Relaxed structures: amorphous Si62B38 oxynitride with 41% N

A learned potential made each cell by melting and quenching, and DFT then relaxed it at 0 K.

A cell of the glass, with its volume free (B15N25O35Si25), relaxed in r2SCAN+rVV10:
100
Lattice="10.7884 0 0 0 10.7884 0 0 0 10.7884" pbc="T T T"
Si 4.077 8.787 0.032
N 5.162 7.433 0.096
O 2.318 0.899 0.191
N 0.909 5.479 0.314
O 5.04 10.145 0.321
O 7.312 2.963 0.437
O 7.665 7.957 0.467
N 0.187 2.627 0.677
Si 3.982 4.432 0.714
N 3.467 2.874 1.129
O 10.153 8.06 1.136
B 2.963 1.533 1.196
O 5.552 4.351 1.179
Si 6.393 7.594 1.336
O 3.127 8.799 1.3
B 6.696 3.682 1.424
B 10.317 1.985 1.667
Si 1.537 5.758 1.823
N 3.276 5.434 1.937
O 6.872 6.374 2.291
O 6.004 8.806 2.341
N 9.7 1.165 2.404
N 3.083 1.274 2.642
B 3.398 2.673 2.593
N 1.399 7.331 2.644
O 7.166 3.829 2.715
Si 10.607 8.05 2.716
Si 2.77 8.321 2.814
O 0.823 4.673 2.851
B 3.906 4.868 3.136
O 10.526 9.562 3.345
Si 6.63 5.222 3.42
Si 9.565 0.068 3.608
O 3.559 3.586 3.568
B 5.368 8.802 3.552
O 2.35 9.684 3.584
N 9.599 7.103 3.654
N 4.201 7.875 3.697
O 8.042 10.281 3.65
N 4.997 5.427 3.892
Si 2.714 0.386 4.043
B 0.725 4.53 4.181
B 8.741 6.442 4.292
B 4.753 6.755 4.43
O 0.026 3.425 4.616
N 5.952 9.52 4.641
B 7.379 9.776 4.696
N 7.722 5.617 4.766
O 9.762 0.913 5.033
O 1.322 5.468 5.01
N 1.582 1.133 5.11
N 3.861 0.374 5.366
Si 0.151 1.993 5.367
O 5.28 6.936 5.686
O 7.989 9.476 5.882
B 7.663 4.929 6.017
Si 5.152 10.262 5.953
O 7.094 3.611 6.078
Si 2.612 0.819 6.457
Si 1.609 5.939 6.529
O 6.188 0.587 6.647
O 2.845 6.996 6.655
O 0.219 2.463 6.948
Si 4.405 7.437 6.943
B 8.812 9.762 6.913
O 0.258 6.578 7.163
O 9.791 8.854 7.19
N 4.616 9.13 7.173
O 1.964 4.608 7.34
O 2.776 2.144 7.389
B 7.577 3.687 7.362
N 8.12 5.031 7.43
N 2.379 10.309 7.542
Si 1.519 3.121 7.742
N 8.631 0.114 7.801
Si 7.099 0.878 7.936
B 3.535 9.567 8.032
Si 10.413 7.697 8.132
O 4.983 6.676 8.227
O 7.536 2.661 8.311
O 0.754 8.444 9.006
Si 1.593 9.828 8.991
Si 8.426 5.601 9.066
Si 9.552 0.13 9.284
N 6.281 0.706 9.337
N 9.283 7.071 9.277
N 0.467 0.287 9.435
N 1.17 3.121 9.372
N 3.215 9.206 9.411
O 6.889 5.637 9.715
Si 5.328 6.178 9.706
N 9.286 4.271 9.828
O 9.002 1.465 10.009
Si 8.31 2.889 9.977
O 4.189 5.022 10.004
O 9.132 9.617 10.09
B 5.688 0.028 10.231
Si 1.045 1.686 10.276
Si 0.22 4.132 10.494
Si 9.137 8.127 10.688

A cell of the glass, with its volume free (B15N25O35Si25), relaxed in r2SCAN+rVV10:
100
Lattice="11.0157 0 0 0 11.0157 0 0 0 11.0157" pbc="T T T"
O 8.192 1.097 0.049
N 7.088 7.688 0.04
N 2.211 8.746 0.189
B 6.928 8.955 0.433
O 5.572 1.46 0.608
O 0.614 5.069 0.583
N 8.353 5.668 0.699
Si 4.42 2.591 0.874
O 6.716 10.097 0.897
Si 6.941 0.738 0.988
O 5.069 6.573 0.96
B 7.944 6.974 1.078
Si 2.172 0.589 1.162
O 3.073 1.929 1.402
O 9.102 3.05 1.392
B 2.747 9.029 1.418
O 10.638 7.337 1.463
O 3.043 10.373 1.74
O 5.057 3.719 1.838
O 0.743 0.648 1.91
Si 0.249 5.869 1.932
Si 8.735 4.512 1.956
N 8.192 7.684 2.329
Si 4.643 7.18 2.392
N 3.168 7.997 2.409
O 9.908 9.77 2.44
O 7.319 0.971 2.519
Si 9.865 8.146 2.623
O 7.426 4.288 2.869
N 10.051 5.03 2.867
B 2.655 6.728 2.935
Si 10.911 10.919 3.04
N 3.844 5.865 3.119
Si 4.535 4.343 3.231
N 1.317 6.313 3.196
N 5.858 8.031 3.345
B 7.325 8.096 3.405
B 6.911 1.098 3.795
O 10.153 1.126 3.809
O 3.663 3.085 3.879
O 0.854 10.148 4.086
N 10.36 7.574 4.206
Si 7.211 3.85 4.431
B 0.42 6.584 4.361
B 5.119 8.576 4.411
O 6.059 0.187 4.458
Si 10.153 4.52 4.533
O 7.924 8.614 4.539
N 7.199 2.154 4.739
N 5.595 4.407 4.667
B 10.893 1.755 4.809
N 0.169 3.172 4.804
O 8.606 4.44 5.111
Si 4.214 3.552 5.368
N 0.305 5.548 5.388
Si 9.318 8.271 5.387
N 4.326 8.902 5.35
Si 1.343 4.164 5.739
O 2.952 4.56 5.692
Si 0.56 10.248 5.709
Si 6.164 1.2 5.781
N 0.37 0.949 5.903
O 10.051 9.602 5.922
N 4.844 2.233 6.309
O 8.799 7.357 6.633
Si 3.263 9.139 6.574
N 1.734 9.539 6.61
O 1.551 3.191 7.043
N 6.697 0.378 7.185
Si 0.55 1.926 7.252
B 5.117 2.806 7.578
O 10.182 2.732 7.656
N 6.457 8.363 7.937
O 4.652 4.072 7.954
O 4.036 8.873 7.963
Si 8.112 7.71 8.056
Si 7.107 9.968 8.115
B 5.102 8.138 8.385
O 8.587 9.284 8.43
B 6.375 0.967 8.51
O 1.067 1.073 8.508
N 5.929 2.306 8.677
O 8.402 6.417 9.019
Si 10.319 3.394 9.125
O 0.284 4.641 9.257
Si 5.33 3.777 9.439
O 4.838 7.274 9.418
O 6.553 10.906 9.393
B 0.815 1.223 9.849
N 8.774 3.659 9.824
N 1.546 6.595 9.854
N 6.319 5.062 10.002
Si 8.055 5.164 10.057
N 10.694 2.072 10.231
B 0.853 5.478 10.23
O 4.181 3.385 10.495
Si 5.738 6.59 10.538
B 1.885 7.661 10.541
O 1.752 0.639 10.625
Si 9.208 2.366 10.969

A cell of the glass, with its volume free (B15N25O37Si26), relaxed in r2SCAN+rVV10:
103
Lattice="10.666 0 0 0 10.666 0 0 0 10.666" pbc="T T T"
N 4.818 8.616 0.003
Si 8.965 3.133 0.074
N 9.167 4.817 0.064
N 1.058 0.731 0.156
N 5.619 4.209 0.184
B 10.604 4.536 0.203
O 7.089 6.164 0.177
O 3.809 0.555 0.273
O 6.283 1.54 0.401
B 8.45 5.989 0.357
Si 9.176 8.615 0.382
B 0.008 10.607 0.572
O 9.404 0.488 0.659
O 9.217 7.06 0.734
O 0.865 5.29 0.83
N 7.508 9.12 0.87
N 0.065 9.215 1.002
O 2.615 8.857 1.069
Si 4.955 1.153 1.258
O 8.715 2.696 1.63
Si 4.343 9.003 1.623
B 1.301 9.015 1.785
N 4.438 2.552 1.998
Si 5.473 3.986 1.969
Si 9.047 1.21 2.095
N 5.292 10.325 2.078
O 2.375 3.701 2.158
O 4.638 5.366 2.265
Si 1.358 4.98 2.385
Si 6.911 9.851 2.406
O 7.754 0.52 2.725
B 3.224 2.851 2.763
O 2.309 6.292 2.781
O 4.359 7.912 2.774
O 10.315 0.873 3.094
N 6.605 3.894 3.169
Si 3.866 6.402 3.178
N 1.363 9.293 3.177
N 0.218 4.594 3.481
O 6.943 9.067 3.858
Si 0.053 10.183 3.884
O 3.063 2.386 4.05
O 9.397 9.474 4.388
O 5.617 1.639 4.474
Si 6.611 2.92 4.46
Si 2.422 9.473 4.649
B 0.705 4.241 4.7
N 3.689 10.436 4.665
O 4.233 6.309 4.77
Si 4.059 1.338 4.88
O 8.12 2.461 4.98
Si 8.051 8.842 5.031
O 8.299 7.248 5.051
O 0.976 10.282 5.296
O 1.692 4.973 5.447
N 0.174 3.034 5.458
O 2.558 8.128 5.57
Si 9.219 3.274 5.832
O 8.954 4.868 5.765
Si 3.648 7.039 6.101
N 6.066 3.535 6.258
Si 8.488 6.273 6.304
O 3.954 1.915 6.478
B 6.432 4.736 6.651
B 2.172 4.83 6.704
B 0.549 10.429 6.737
Si 0.975 2.429 6.791
N 7.931 9.261 6.759
O 6.261 0.918 6.962
N 6.921 5.946 7.003
O 4.862 7.716 7.036
Si 5.353 2.234 7.246
N 3.068 5.855 7.215
O 10.656 9.272 7.194
N 0.806 0.939 7.357
O 9.103 3.013 7.464
N 1.842 3.674 7.542
O 9.358 7.017 7.458
Si 7.276 10.575 7.676
Si 9.303 8.623 7.784
O 8.625 0.776 7.95
Si 5.979 7.002 8.006
B 8.575 2.09 8.312
B 2.521 3.33 8.761
Si 3.582 5.798 8.868
O 6.888 7.938 8.936
N 5.395 2.556 8.969
O 6.538 10.291 9.121
N 5.253 6.019 9.162
O 2.668 9.768 9.21
N 2.187 2.125 9.437
N 3.474 4.188 9.38
O 9.249 8.884 9.4
N 7.929 2.457 9.559
O 2.769 7.06 9.593
B 4.763 3.61 9.777
B 6.55 2.137 9.867
Si 2.528 0.572 9.976
Si 3.211 8.515 10.082
Si 6.443 8.996 10.135
B 0.997 2.102 10.273
B 6.023 5.471 10.32
N 0.02 3.118 10.436

A cell of the glass, with its volume free (B15N25O35Si25), relaxed in r2SCAN+rVV10:
100
Lattice="10.6703 0 0 0 10.6703 0 0 0 10.6703" pbc="T T T"
N 5.635 7.392 0.12
B 10.478 0.553 0.186
O 6.089 2.498 0.269
Si 6.667 6.017 0.404
O 8.161 6.638 0.503
B 8.2 8.001 0.611
Si 4.073 7.643 0.715
Si 1.321 7.425 0.804
O 9.491 0.448 1.097
O 3.781 9.13 1.316
O 6.936 0.261 1.385
Si 6.078 1.614 1.596
O 1.129 5.948 1.565
O 6.43 5.125 1.754
O 4.574 1.071 1.893
N 8.592 8.596 1.859
Si 8.326 10.305 1.899
O 3.958 6.558 1.961
Si 4.023 10.298 2.37
N 1.223 8.148 2.48
O 6.638 2.604 2.772
N 9.582 6.463 3.048
Si 0.628 6.589 3.028
B 8.812 7.708 3.008
Si 6.543 4.198 3.104
N 2.491 10.64 3.076
B 1.921 1.195 3.361
Si 4.652 6.226 3.392
O 5.037 9.551 3.406
O 8.274 0.062 3.464
B 9.205 5.157 3.527
O 10.211 4.222 3.618
O 5.969 7.127 3.625
N 1.238 2.217 3.679
Si 1.473 9.36 3.657
N 5.024 4.576 3.828
O 0.045 10.114 3.94
N 7.875 4.796 4.022
O 8.281 8.093 4.207
Si 9.456 0.214 4.523
O 3.573 6.659 4.531
Si 0.079 2.991 4.566
B 5.449 9.988 4.62
B 4.108 3.915 4.74
B 2.552 5.753 4.702
N 1.19 6.283 4.68
O 2.829 4.445 4.845
Si 6.858 7.68 4.846
O 5.088 0.566 4.974
N 9.508 1.83 5.066
N 1.958 8.872 5.272
O 4.347 2.821 5.513
N 6.262 9.165 5.481
Si 7.736 5.06 5.711
Si 1.164 7.469 5.932
O 2.702 0.746 6.045
O 0.565 3.626 6.006
O 7.077 6.536 5.978
Si 4.208 1.333 6.097
N 8.96 10.274 6.138
O 6.849 3.835 6.249
O 10.32 7.949 6.334
Si 8.763 1.444 6.601
O 9.133 4.993 6.556
Si 7.245 9.943 6.62
Si 2.171 9.989 6.575
N 7.146 0.939 6.993
Si 10.07 9.344 7.135
O 0.68 10.325 7.145
Si 10.181 3.91 7.19
B 6.037 3.854 7.377
O 1.836 7.105 7.418
N 4.992 4.752 7.466
N 4.771 0.977 7.677
N 9.511 2.386 7.728
B 6.118 1.544 7.786
O 7.429 8.922 7.834
B 4.662 5.901 7.871
N 3.047 9.388 7.92
O 4.3 7.076 8.248
N 6.371 2.835 8.368
Si 2.86 7.802 8.554
O 10.655 4.213 8.739
N 9.637 9.139 8.768
Si 4.045 10.523 8.842
B 8.22 8.947 8.981
Si 9.967 2.804 9.357
O 2.767 0.774 9.538
N 5.168 9.672 9.691
B 1.456 0.677 9.839
Si 6.964 3.307 9.854
O 6.682 4.908 9.9
B 10.632 9.043 9.869
N 0.347 1.708 10.135
O 8.567 3.028 10.177
B 6.067 8.722 10.155
N 7.583 8.818 10.224
N 2.664 7.48 10.325
N 0.72 10.167 10.362
O 0.04 7.836 10.517

A cell of the glass, with its volume free (B15N25O35Si25), relaxed in r2SCAN+rVV10:
100
Lattice="11.1173 0 0 0 11.1173 0 0 0 11.1173" pbc="T T T"
O 4.878 6.449 0.191
O 1.247 3.79 0.311
O 3.058 7.979 0.366
O 5.111 3.855 0.6
O 10.526 7.855 0.723
O 4.502 1.191 0.927
B 3.993 7.206 0.911
O 0.015 10.48 0.89
O 8.667 1.438 1.019
Si 3.268 0.134 1.157
B 2.068 4.22 1.253
Si 4.658 2.672 1.544
Si 10.489 9.199 1.639
O 2.986 3.12 1.728
O 2.137 5.397 1.869
N 8.812 9.721 1.864
O 2.133 0.963 2.111
B 7.762 8.864 2.114
Si 8.492 0.321 2.193
O 3.757 10.11 2.202
N 4.046 7.147 2.398
N 6.78 8.074 2.365
B 2.133 2.234 2.497
O 6.953 0.313 2.747
O 0.253 8.914 2.949
N 5.343 2.515 3.095
Si 3.147 5.881 3.083
O 4.334 4.783 3.164
Si 5.415 7.744 3.199
O 9.589 0.659 3.347
O 1.5 2.91 3.475
Si 5.974 1.082 3.839
Si 3.73 10.129 3.831
Si 4.793 3.667 4.225
O 4.596 0.31 4.273
N 4.723 8.832 4.305
O 2.184 10.086 4.384
Si 0.718 9.312 4.463
B 9.849 0.262 4.637
N 2.321 5.641 4.582
Si 2.022 3.888 4.735
O 5.826 6.735 4.718
O 3.478 3.234 5.106
N 10.395 10.116 5.084
N 6.861 1.569 5.152
O 5.906 4.351 5.165
B 6.474 5.555 5.3
O 10.412 6.067 5.32
N 0.912 7.937 5.415
B 8.092 1.495 5.487
N 9.424 1.203 5.697
O 0.724 3.682 5.666
Si 4.942 7.923 5.698
B 10.78 7.31 5.876
O 7.579 5.714 6.035
Si 2.1 6.792 5.984
Si 11.043 4.937 6.308
O 7.84 9.477 6.354
N 3.59 7.391 6.547
Si 9.484 9.584 6.532
N 9.945 7.961 6.866
B 10.035 0.989 7.03
N 1.142 5.899 7.127
N 5.629 8.539 7.072
B 6.776 9.383 7.328
N 9.797 4.437 7.353
Si 8.185 5.014 7.404
N 9.996 10.812 7.631
O 10.579 1.998 7.744
O 7.371 3.702 7.845
B 4.281 8.256 7.758
O 8.243 6.305 8.406
Si 9.545 7.278 8.393
N 5.078 2.246 8.473
B 0.687 5.636 8.501
N 6.909 10.086 8.528
Si 10.455 3.369 8.593
N 0.784 4.208 8.901
N 3.751 8.629 8.922
B 10.042 0.081 9.044
B 3.88 2.165 9.016
Si 6.273 3.24 8.981
B 7.728 10.837 9.129
N 10.932 6.546 9.204
O 5.785 4.755 9.449
O 9.481 8.47 9.522
N 2.688 2.196 9.612
O 0.097 0.362 9.679
N 8.771 0.437 9.682
Si 2.025 3.657 9.924
O 9.665 2.975 9.976
N 1.053 8.937 9.973
O 7.131 2.552 10.232
O 3.163 4.862 10.152
Si 10.896 7.898 10.24
Si 2.789 8.932 10.167
Si 8.563 1.905 10.561
Si 4.72 5.011 10.609
Si 0.93 10.5 10.647
N 2.61 10.586 10.9
